Relaxed structures from a DFT study of these cases:
- an O vacancy with added F near the interface of amorphous Al2O3 on amorphous In3GaZn2O8
- an O vacancy near the interface of amorphous Al2O3 on amorphous In3GaZn2O8

They can include metastable forms and reference structures, such as a clean host or a free molecule. Learned potentials proposed many of the starting structures, and made any amorphous part.

A periodic cell (Al52Ga10In30O157Zn20, charge +1, net moment 1 μB), relaxed in HSE06:
269
Lattice="11 0 0 0 11 0 0 0 26.1985" pbc="T T T"
O 7.561 9.398 0.219
O 0.381 9.998 0.188
In 8.286 3.461 0.374
In 2.631 3.684 0.602
O 5.559 7.112 0.588
Zn 6.945 0.167 0.742
Zn 3.668 0.275 0.728
O 9.273 5.116 0.999
Ga 5.775 5.228 1.013
O 6.037 3.127 1.104
In 3.501 7.396 1.085
O 1.349 7.643 1.139
In 9.404 9.033 1.07
O 3.906 5.148 1.393
In 0.143 5.936 1.401
Zn 0.109 2.373 1.583
O 9.239 2.208 1.693
O 3.307 9.619 1.723
O 3.337 1.977 1.877
Zn 1.369 9.657 1.933
O 1.085 3.941 2.255
O 5.898 0.081 2.392
O 9.477 7.435 2.396
O 0.904 0.754 2.562
O 8.892 10.445 2.574
In 5.398 2.077 2.745
O 6.554 5.604 2.734
Zn 8.494 5.672 2.696
O 3.964 7.204 3.139
Ga 2.396 1.496 3.449
Zn 4.159 5.108 3.397
Ga 10.367 0.053 3.478
Zn 8.918 2.652 3.525
In 4.3 9.403 3.547
O 0.594 6.453 3.609
O 0.272 9.393 3.607
O 7.194 1.911 3.94
O 9.462 4.443 4.013
Ga 10.22 7.684 4.1
In 7.297 10.662 4.141
O 4.755 3.437 4.168
O 6.163 8.905 4.201
O 3.588 0.317 4.266
In 0.672 4.391 4.3
Zn 2.349 7.048 4.259
O 10.043 1.409 4.628
In 6.447 6.862 4.553
O 2.7 5.218 4.822
O 1.802 2.53 4.862
O 8.552 7.092 4.997
O 2.965 8.659 5.189
Zn 1.202 9.439 5.346
In 6.347 2.845 5.604
O 8.807 10.13 5.632
O 6.866 4.949 5.684
O 10.844 8.066 5.878
Zn 4.377 0.491 6.021
O 6.407 0.498 6.023
In 8.973 4.962 6.035
In 3.147 3.819 6.187
O 0.117 4.815 6.284
O 5.206 6.91 6.255
In 9.129 1 6.508
Zn 1.171 1.543 6.484
O 4.56 2.365 6.63
O 8.129 2.928 6.795
In 8.881 8.372 6.843
O 1.186 10.614 6.822
Zn 0.387 6.542 7.041
In 3.894 8.214 7.065
Zn 5.865 5.433 7.308
O 10.613 1.956 7.479
O 9.339 6.387 7.629
O 4.355 10.263 7.577
O 2.141 2.791 7.732
O 1.789 7.734 7.837
O 7.175 8.766 7.989
In 6.463 10.783 8.037
O 4.195 4.677 8.111
Ga 0.883 9.422 8.156
O 8.373 0.567 8.499
In 4.027 2.529 8.71
O 10.162 9.078 8.754
In 7.798 2.8 8.885
O 5.971 1.72 9.014
In 0.368 2.982 9.036
O 6.824 4.863 8.98
O 4.352 7.971 9.152
Zn 8.653 5.64 9.269
O 9.492 3.901 9.749
In 3.883 10.073 9.724
Zn 2.28 7.547 9.799
In 6.511 8.088 9.813
O 1.779 9.666 9.755
O 3.275 1.058 9.979
In 4.825 5.252 10.06
In 9.235 0.204 10.342
O 5.976 10.083 10.252
O 10.888 1.366 10.385
O 1.716 3.75 10.39
Ga 10.117 8.114 10.367
O 8.481 7.215 10.462
Zn 1.518 0.427 10.645
O 0.527 6.998 10.647
O 4.563 3.306 10.768
O 7.999 1.867 10.948
Zn 5.994 1.882 11.037
O 3.196 6.316 11.043
O 5.958 6.6 11.227
Ga 2.907 2.816 11.555
O 9.816 9.562 11.583
In 1.407 5.361 11.719
In 9.293 3.221 11.892
O 3.53 9.422 11.907
Zn 7.799 6.49 12.246
Zn 5.353 10.319 12.236
O 2.068 1.342 12.302
In 4.398 7.426 12.428
O 10.751 4.514 12.644
O 5.484 1.117 12.701
O 7.909 4.605 12.718
O 2.747 4.125 12.852
O 5.964 8.709 12.974
O 9.979 1.669 13.295
Ga 9.807 8.996 13.408
Ga 0.812 1.48 13.596
O 8.469 7.741 13.581
In 2.341 9.398 13.64
O 0.466 8.32 13.887
O 3.233 7.53 14.068
Al 7.252 4.269 14.309
Al 0.025 4.349 14.359
O 5.517 4.67 14.365
Ga 5.839 1.507 14.47
Zn 3.701 4.054 14.454
O 1.214 10.94 14.506
O 7.448 2.516 14.625
O 0.945 2.905 14.732
In 6.972 8.815 14.704
O 9.239 10.087 14.817
O 1.024 5.679 14.853
In 9.103 1.281 15.195
O 6.401 10.921 15.284
O 9.623 4.5 15.41
Al 0.559 7.322 15.356
O 7.393 5.638 15.527
O 2.973 9.415 15.714
Al 5.574 5.715 15.872
O 5.53 7.598 15.887
Al 3.544 7.68 15.932
O 3.77 5.845 15.964
O 9.918 7.541 16.08
O 2.864 3.624 16.241
Al 8.983 6.028 16.155
Al 1.752 10.575 16.223
Al 2.044 5.342 16.407
Al 1.226 2.641 16.508
Al 9.464 9.408 16.524
O 1.77 7.156 16.639
O 2.179 1.181 16.749
O 10.427 2.104 16.675
O 7.666 8.957 16.75
O 0.206 9.868 16.922
O 8.47 0.27 17.04
Al 6.713 10.723 17.034
O 0.64 4.32 17.148
O 5.609 4.431 17.233
Al 9.829 3.718 17.252
O 8.07 3.078 17.59
Al 3.981 3.93 17.6
Al 6.224 8.09 17.583
O 5.36 9.762 17.577
O 9.025 5.299 17.763
O 3.89 7.753 17.92
Al 7.239 4.666 18.01
O 6.779 6.458 18.019
O 2.483 10.335 18.231
Al 8.141 1.506 18.307
O 2.698 5.131 18.323
O 6.486 0.9 18.532
Al 2.712 1.24 18.53
O 4.165 2.422 18.46
Al 3.931 9.403 18.474
Al 0.76 9.649 18.645
O 1.42 2.463 18.753
Al 2.604 6.901 18.818
Al 1.088 4.304 19.045
O 10.254 3.501 19.141
O 1.338 8.08 19.209
O 10.052 9.081 19.166
O 6.722 8.479 19.306
O 0.177 5.797 19.444
O 9.23 1.075 19.585
Al 10.883 1.856 19.583
O 0.486 0.091 19.68
Al 5.212 1.621 19.738
Al 7.255 6.799 19.735
O 7.491 4.749 19.827
Al 9.462 5.061 19.824
Al 10.661 7.471 19.901
O 3.534 0.835 20.129
O 8.967 6.809 20.079
O 4.458 9.285 20.222
Al 9.542 10.411 20.236
O 3.392 6.706 20.434
Al 6.344 9.747 20.452
O 1.884 4.22 20.811
O 5.985 2.823 20.884
O 5.929 6.379 20.892
O 8.003 10.069 20.994
O 5.753 0.377 21.074
O 0.481 1.883 21.287
Al 6.185 4.62 21.269
Al 4.75 7.691 21.28
Al 3.77 10.546 21.354
Al 0.849 0.157 21.544
O 9.858 4.64 21.544
Al 2.932 5.447 21.562
O 0.118 7.485 21.622
O 2.089 9.898 21.558
O 10.324 10.368 21.826
O 6.137 8.76 22.008
Al 1.41 3.081 22.067
O 4.362 4.54 22.15
Al 6.58 1.65 22.208
Al 0.075 5.754 22.445
Al 1.682 8.13 22.368
O 3.56 8.157 22.574
Al 7.601 9.526 22.628
O 8.225 2.269 22.651
O 1.839 6.243 22.695
O 7.205 4.812 22.797
O 2.796 2.361 22.949
Al 8.868 4.094 22.923
O 4.065 10.939 23.131
O 0.641 4.013 23.29
O 7.02 0.041 23.447
O 1.026 0.407 23.44
Al 4.18 3.351 23.448
O 8.946 8.822 23.517
Al 10.398 9.904 23.49
O 5.626 2.342 23.599
O 9.79 5.829 23.712
Al 2.692 0.799 23.812
O 0.75 8.77 23.863
O 5 6.375 24.07
Al 8.629 1.528 24.23
Al 6.543 5.694 24.201
Al 4.12 7.829 24.194
Al 5.439 10.748 24.26
Al 9.222 7.291 24.43
O 9.844 0.273 24.581
O 9.389 3.309 24.573
O 7.532 7.036 24.84
O 5.355 9.052 24.774
Al 0.126 3.764 24.928
O 4.042 3.32 25.237
Al 0.588 0.528 25.322
O 2.807 7.963 25.34
O 2.418 0.5 25.486
Al 5.728 2.534 25.521
O 6.605 4.545 25.547
O 7.493 1.744 25.592
Al 1.017 8.341 25.62
O 5.225 0.703 25.75
O 0.53 2.251 25.829
O 10.256 7.708 25.786
Al 6.519 8.155 25.783
O 1.053 4.863 25.948

A periodic cell (Al52Ga10In30O157Zn20), relaxed in HSE06:
269
Lattice="11 0 0 0 11 0 0 0 26.1985" pbc="T T T"
O 7.557 9.396 0.219
O 0.38 10.002 0.188
In 8.287 3.455 0.37
In 2.627 3.674 0.609
O 5.557 7.116 0.6
Zn 6.938 0.167 0.734
Zn 3.669 0.268 0.728
O 9.275 5.106 1.003
Ga 5.774 5.227 1.016
O 6.035 3.124 1.101
In 3.493 7.388 1.081
O 1.34 7.642 1.133
In 9.398 9.024 1.074
O 3.905 5.14 1.396
In 0.143 5.928 1.405
Zn 0.105 2.352 1.588
O 9.233 2.197 1.693
O 3.308 9.61 1.722
O 3.34 1.963 1.885
Zn 1.369 9.654 1.933
O 1.09 3.916 2.255
O 5.901 0.07 2.386
O 9.486 7.42 2.394
O 0.906 0.739 2.571
O 8.898 10.427 2.584
In 5.407 2.066 2.743
O 6.561 5.595 2.733
Zn 8.503 5.65 2.708
O 3.949 7.191 3.133
Zn 4.164 5.093 3.405
Ga 10.371 0.028 3.494
Ga 2.404 1.477 3.46
Zn 8.918 2.625 3.532
O 0.598 6.427 3.599
O 0.282 9.373 3.614
In 4.297 9.378 3.551
O 7.196 1.886 3.946
O 9.47 4.416 4.016
Ga 10.227 7.66 4.101
O 4.77 3.423 4.165
O 6.166 8.88 4.194
In 7.3 10.641 4.153
O 3.585 0.287 4.274
In 0.683 4.363 4.3
Zn 2.347 7.024 4.268
O 10.043 1.387 4.635
In 6.466 6.839 4.563
O 2.707 5.192 4.829
O 1.809 2.508 4.875
O 8.566 7.068 4.992
O 2.961 8.634 5.194
Zn 1.204 9.422 5.363
In 6.343 2.812 5.615
O 8.822 10.104 5.638
O 6.886 4.919 5.684
O 10.859 8.032 5.875
Zn 4.38 0.447 6.034
O 6.407 0.46 6.025
In 8.989 4.912 6.05
In 3.145 3.812 6.223
O 5.187 6.852 6.229
O 0.138 4.796 6.276
In 9.156 0.968 6.532
Zn 1.176 1.53 6.51
O 4.548 2.329 6.623
O 8.124 2.889 6.798
O 1.152 10.595 6.843
In 8.907 8.339 6.854
Zn 0.395 6.513 7.055
In 3.895 8.165 7.065
Zn 5.879 5.404 7.308
O 10.607 2.015 7.458
O 9.352 6.342 7.629
O 4.367 10.203 7.573
O 2.15 2.761 7.76
O 1.801 7.689 7.845
O 7.172 8.696 7.954
In 6.482 10.727 8.04
O 4.209 4.635 8.105
Ga 0.899 9.379 8.174
O 8.398 0.509 8.506
In 4.039 2.467 8.718
O 10.181 9.001 8.745
In 7.814 2.781 8.89
O 5.996 1.678 8.993
O 6.839 4.841 8.972
In 0.379 2.962 9.072
O 4.36 7.89 9.135
Zn 8.672 5.62 9.29
In 3.91 9.983 9.743
O 9.507 3.889 9.764
Zn 2.288 7.502 9.837
In 6.519 8.012 9.789
O 1.797 9.603 9.77
O 3.32 0.961 9.95
In 4.828 5.205 10.066
O 6.013 10.005 10.213
O 10.936 1.288 10.318
In 9.239 0.205 10.381
O 1.727 3.739 10.425
Ga 10.14 8.089 10.391
O 8.496 7.2 10.47
Zn 1.569 0.389 10.634
O 0.546 6.968 10.691
O 4.566 3.248 10.753
O 8.022 1.88 10.92
Zn 5.992 1.789 11.011
O 3.217 6.27 11.078
O 5.963 6.549 11.215
Ga 2.919 2.829 11.605
O 9.829 9.552 11.588
In 1.451 5.332 11.802
In 9.248 3.256 11.927
O 3.569 9.335 11.914
Zn 5.4 10.189 12.227
O 2.064 1.333 12.285
Zn 7.784 6.551 12.284
In 4.429 7.26 12.545
O 5.68 0.953 12.646
O 10.748 4.519 12.652
O 7.899 4.658 12.717
O 2.824 4.09 12.928
O 5.992 8.576 12.986
O 9.958 1.667 13.259
Ga 9.82 9.025 13.431
Ga 0.791 1.485 13.574
O 8.485 7.778 13.616
In 2.373 9.396 13.641
O 0.476 8.353 13.91
O 3.223 7.535 14.128
Al 7.171 4.32 14.281
O 5.469 4.869 14.271
Ga 5.637 1.593 14.423
Zn 3.967 3.494 14.426
Al 0.026 4.379 14.366
O 1.224 10.95 14.48
O 7.388 2.576 14.585
O 0.921 2.914 14.705
In 6.965 8.903 14.712
O 1.028 5.72 14.824
O 9.221 10.135 14.813
In 9.01 1.354 15.163
O 6.35 10.996 15.275
O 9.641 4.554 15.423
Al 0.554 7.349 15.377
O 7.382 5.644 15.551
O 2.953 9.439 15.739
Al 5.544 5.769 15.845
O 5.528 7.662 15.899
Al 3.543 7.713 15.985
O 3.785 5.906 16.092
O 9.91 7.584 16.09
O 2.858 3.65 16.218
Al 8.972 6.068 16.151
Al 1.729 10.612 16.203
Al 2.076 5.348 16.337
Al 1.219 2.673 16.473
Al 9.447 9.465 16.522
O 10.406 2.138 16.643
O 2.159 1.211 16.742
O 1.746 7.154 16.675
O 7.659 9.008 16.757
O 0.193 9.913 16.923
O 8.445 0.318 17.027
Al 6.675 10.798 17.013
O 0.647 4.34 17.131
Al 9.83 3.756 17.23
O 5.618 4.449 17.197
O 8.073 3.121 17.576
Al 3.976 3.991 17.565
Al 6.228 8.139 17.582
O 5.354 9.815 17.604
O 9.026 5.34 17.766
O 3.864 7.814 17.94
Al 7.232 4.708 17.973
O 6.769 6.499 18.018
Al 8.137 1.552 18.293
O 2.69 5.14 18.348
O 2.466 10.387 18.255
O 4.151 2.477 18.449
O 6.474 0.967 18.525
Al 2.71 1.291 18.516
Al 3.914 9.455 18.484
Al 0.745 9.688 18.643
O 1.405 2.481 18.772
Al 2.563 6.925 18.778
Al 1.091 4.33 19.023
O 10.248 3.533 19.129
O 1.317 8.12 19.212
O 10.031 9.112 19.16
O 6.71 8.508 19.316
O 0.175 5.827 19.441
O 9.213 1.113 19.582
Al 10.87 1.891 19.587
O 0.449 0.112 19.698
Al 5.203 1.674 19.718
Al 7.245 6.824 19.729
O 7.473 4.785 19.812
Al 9.455 5.091 19.8
Al 10.649 7.503 19.892
O 3.534 0.884 20.124
O 8.957 6.837 20.082
O 4.449 9.328 20.231
Al 9.538 10.448 20.229
O 3.366 6.747 20.421
Al 6.335 9.783 20.451
O 1.867 4.245 20.816
O 5.975 2.862 20.881
O 5.915 6.412 20.894
O 7.996 10.104 20.991
O 5.749 0.416 21.071
O 0.462 1.906 21.299
Al 6.182 4.655 21.253
Al 4.729 7.725 21.257
Al 3.766 10.598 21.346
Al 0.833 0.18 21.55
O 9.847 4.661 21.532
Al 2.92 5.476 21.542
O 0.107 7.512 21.618
O 2.088 9.935 21.564
O 10.309 10.389 21.834
O 6.125 8.795 22.01
Al 1.403 3.104 22.065
O 4.348 4.57 22.149
Al 6.568 1.687 22.193
Al 0.065 5.773 22.427
Al 1.677 8.147 22.357
O 8.217 2.286 22.644
O 3.552 8.167 22.574
Al 7.598 9.547 22.618
O 1.827 6.262 22.688
O 7.198 4.83 22.791
O 2.79 2.38 22.949
Al 8.866 4.111 22.915
O 4.065 10.962 23.131
O 0.629 4.028 23.292
O 1.021 0.427 23.448
Al 4.172 3.376 23.442
O 7.028 0.058 23.456
O 8.933 8.828 23.511
Al 10.385 9.908 23.49
O 5.62 2.367 23.594
O 9.78 5.841 23.702
Al 2.69 0.818 23.815
O 0.746 8.785 23.861
O 4.99 6.379 24.098
Al 8.608 1.521 24.216
Al 6.536 5.698 24.201
Al 4.112 7.836 24.19
Al 5.439 10.754 24.253
Al 9.211 7.299 24.423
O 9.834 0.277 24.58
O 9.381 3.316 24.57
O 7.524 7.039 24.843
O 5.347 9.059 24.776
Al 0.119 3.766 24.928
O 4.034 3.325 25.236
Al 0.583 0.532 25.317
O 2.8 7.969 25.339
O 2.417 0.509 25.489
Al 5.722 2.542 25.516
O 6.601 4.547 25.547
O 7.487 1.747 25.588
Al 1.01 8.347 25.616
O 5.221 0.708 25.744
O 0.521 2.252 25.831
O 10.247 7.718 25.777
Al 6.509 8.156 25.784
O 1.05 4.86 25.953

A periodic cell (Al52Ga10In30O157Zn20), relaxed in HSE06:
269
Lattice="11 0 0 0 11 0 0 0 26.1985" pbc="T T T"
O 7.546 9.435 0.232
O 0.365 10.037 0.19
In 8.301 3.488 0.355
In 2.607 3.705 0.632
O 5.559 7.151 0.632
Zn 3.647 0.295 0.739
Zn 6.932 0.202 0.762
O 9.269 5.139 1.015
Ga 5.765 5.256 1.038
O 6.009 3.156 1.129
In 3.483 7.416 1.069
O 1.328 7.672 1.121
In 9.391 9.056 1.066
O 3.892 5.174 1.407
In 0.132 5.962 1.4
Zn 0.088 2.37 1.585
O 9.216 2.223 1.694
O 3.296 9.633 1.721
O 3.33 1.986 1.906
Zn 1.357 9.679 1.927
O 1.079 3.93 2.257
O 5.884 0.089 2.41
O 9.471 7.454 2.393
O 0.889 0.754 2.566
O 8.883 10.453 2.582
Zn 8.492 5.678 2.713
In 5.387 2.091 2.761
O 6.55 5.614 2.754
O 3.924 7.217 3.13
Zn 4.144 5.12 3.409
Ga 10.359 0.045 3.49
Ga 2.383 1.482 3.459
Zn 8.899 2.647 3.528
In 4.284 9.385 3.549
O 0.581 6.445 3.593
O 0.273 9.392 3.615
O 7.181 1.905 3.952
O 9.46 4.434 4.011
Ga 10.216 7.684 4.097
In 7.284 10.646 4.142
O 4.745 3.45 4.191
O 6.151 8.885 4.194
O 3.548 0.282 4.28
In 0.668 4.378 4.295
Zn 2.327 7.041 4.264
O 10.037 1.408 4.628
In 6.455 6.85 4.569
O 2.683 5.21 4.829
O 1.793 2.516 4.871
O 8.557 7.077 4.991
O 2.953 8.638 5.206
Zn 1.2 9.434 5.359
In 6.336 2.816 5.624
O 8.817 10.102 5.617
O 6.881 4.922 5.682
O 10.852 8.041 5.875
Zn 4.365 0.432 6.027
O 6.39 0.444 6.009
In 8.978 4.921 6.041
In 3.151 3.797 6.184
O 5.184 6.859 6.24
O 0.12 4.788 6.274
In 9.145 0.967 6.505
Zn 1.167 1.527 6.498
O 4.54 2.31 6.612
O 8.127 2.884 6.783
In 8.897 8.34 6.843
O 1.16 10.592 6.85
Zn 0.388 6.508 7.041
In 3.881 8.163 7.073
Zn 5.876 5.4 7.301
O 10.602 1.969 7.473
O 9.351 6.348 7.625
O 4.348 10.205 7.582
O 2.143 2.763 7.735
O 1.786 7.68 7.844
O 7.164 8.678 7.949
In 6.467 10.706 8.017
O 4.205 4.622 8.081
Ga 0.895 9.373 8.171
O 8.383 0.489 8.465
In 4.024 2.451 8.694
O 10.173 9.019 8.762
In 7.818 2.756 8.871
O 6.851 4.799 8.943
O 5.989 1.659 8.955
In 0.381 2.94 9.061
O 4.336 7.898 9.15
Zn 8.671 5.59 9.267
O 9.508 3.861 9.756
Zn 2.273 7.467 9.824
In 6.507 7.998 9.786
O 1.79 9.586 9.774
In 3.902 9.995 9.757
O 3.28 0.978 9.965
In 4.825 5.155 10.037
O 6.017 10.001 10.193
In 9.248 0.143 10.306
O 10.908 1.286 10.34
O 1.744 3.666 10.418
O 8.494 7.172 10.447
Ga 10.148 8.044 10.377
Zn 1.524 0.352 10.64
O 4.577 3.214 10.722
O 0.54 6.909 10.678
O 8.03 1.817 10.898
Zn 6.008 1.762 10.958
O 3.199 6.216 11.055
O 5.96 6.483 11.162
Ga 2.945 2.715 11.573
O 9.847 9.524 11.561
In 1.467 5.242 11.797
In 9.27 3.178 11.908
O 3.597 9.324 11.907
Zn 7.804 6.468 12.222
Zn 5.47 10.161 12.226
O 2.057 1.245 12.299
In 4.404 7.265 12.451
O 5.551 0.96 12.569
O 10.765 4.433 12.656
O 7.905 4.589 12.695
O 6.059 8.481 12.826
O 2.834 3.971 12.913
O 9.98 1.633 13.297
Ga 9.866 9.01 13.386
Ga 0.814 1.436 13.608
O 8.564 7.707 13.552
In 2.421 9.408 13.64
O 0.523 8.315 13.851
O 3.271 7.533 14.095
Al 7.181 4.242 14.26
O 5.471 4.731 14.306
Ga 5.634 1.504 14.366
Zn 3.939 3.416 14.448
Al 0.034 4.285 14.374
O 1.25 10.906 14.515
O 7.384 2.496 14.56
In 6.988 8.659 14.599
O 0.939 2.845 14.76
O 1.061 5.625 14.786
O 9.334 10.081 14.827
O 6.358 10.753 14.981
In 9.048 1.348 15.196
Al 0.625 7.263 15.269
O 9.626 4.438 15.41
O 7.391 5.636 15.479
O 3.02 9.429 15.735
Al 5.552 5.699 15.83
O 5.581 7.603 15.881
O 9.974 7.451 16.011
Al 3.562 7.684 15.954
O 3.802 5.883 16.058
Al 8.99 5.956 16.11
Al 1.777 10.575 16.23
O 2.874 3.62 16.261
Al 2.096 5.32 16.345
Al 9.594 9.218 16.397
Al 1.214 2.654 16.548
O 1.785 7.148 16.587
O 10.399 2.104 16.714
O 7.756 8.96 16.675
Al 6.745 10.573 16.669
O 2.151 1.184 16.78
O 0.23 9.829 16.927
O 8.152 0.524 16.954
O 0.634 4.349 17.136
O 5.622 4.469 17.249
Al 9.79 3.694 17.312
O 5.419 9.817 17.477
Al 3.989 3.961 17.608
Al 6.266 8.118 17.578
O 7.992 3.096 17.743
O 8.999 5.303 17.745
O 3.927 7.818 17.912
Al 7.221 4.714 18.073
O 6.798 6.514 18.073
O 2.516 10.369 18.245
O 2.704 5.161 18.346
Al 7.938 1.494 18.41
Al 3.991 9.479 18.416
O 4.178 2.446 18.494
Al 2.694 1.275 18.563
O 1.416 2.52 18.739
Al 0.786 9.674 18.662
Al 2.651 6.939 18.801
O 6.436 0.745 19.023
Al 1.088 4.362 19.03
O 10.251 3.546 19.162
O 1.354 8.088 19.184
O 10.084 9.116 19.201
O 6.743 8.605 19.29
O 0.151 5.83 19.45
O 9.251 1.077 19.49
Al 10.875 1.892 19.553
O 0.529 0.142 19.666
Al 7.27 6.926 19.766
Al 5.112 1.708 19.892
O 7.493 4.817 19.885
Al 9.451 5.105 19.854
Al 10.681 7.506 19.906
O 8.978 6.869 20.092
O 3.441 0.942 20.225
O 4.481 9.443 20.163
Al 9.552 10.464 20.224
Al 6.364 10.07 20.28
O 3.432 6.789 20.421
O 1.894 4.296 20.822
O 5.942 2.934 20.947
O 5.956 6.491 20.924
O 7.99 10.252 20.991
Al 4.794 7.841 21.231
O 5.603 0.487 21.309
O 0.483 1.94 21.269
Al 6.192 4.729 21.299
Al 3.799 10.624 21.415
Al 0.877 0.215 21.536
O 9.853 4.685 21.569
Al 2.951 5.538 21.559
O 0.137 7.53 21.623
O 2.103 9.937 21.574
O 10.346 10.421 21.806
O 6.115 8.911 21.952
Al 1.412 3.14 22.058
O 4.363 4.638 22.188
Al 6.523 1.773 22.261
Al 1.698 8.196 22.363
Al 0.088 5.802 22.458
O 3.591 8.211 22.557
Al 7.564 9.621 22.581
O 8.19 2.321 22.668
O 1.856 6.31 22.707
O 7.203 4.878 22.832
Al 8.86 4.136 22.945
O 2.798 2.438 22.97
O 4.013 10.963 23.231
O 0.644 4.066 23.296
O 1.024 0.482 23.444
O 7.053 0.106 23.532
Al 4.159 3.449 23.487
O 8.912 8.868 23.458
Al 10.374 9.936 23.461
O 5.606 2.436 23.66
O 9.799 5.892 23.719
Al 2.676 0.886 23.858
O 0.738 8.828 23.855
Al 8.532 1.475 24.214
Al 6.534 5.736 24.241
O 4.982 6.406 24.155
Al 4.114 7.873 24.186
Al 5.43 10.78 24.288
Al 9.2 7.355 24.401
O 9.82 0.29 24.565
O 9.369 3.362 24.578
O 5.352 9.082 24.787
Al 0.105 3.801 24.927
O 7.526 7.081 24.859
Al 0.553 0.568 25.313
O 4.013 3.368 25.276
O 2.792 8.013 25.328
O 2.379 0.579 25.527
O 7.473 1.777 25.62
Al 5.7 2.574 25.561
O 6.602 4.586 25.585
Al 0.998 8.388 25.608
O 5.208 0.738 25.778
O 0.479 2.285 25.831
O 10.231 7.771 25.762
Al 6.505 8.187 25.803
O 1.039 4.89 25.96
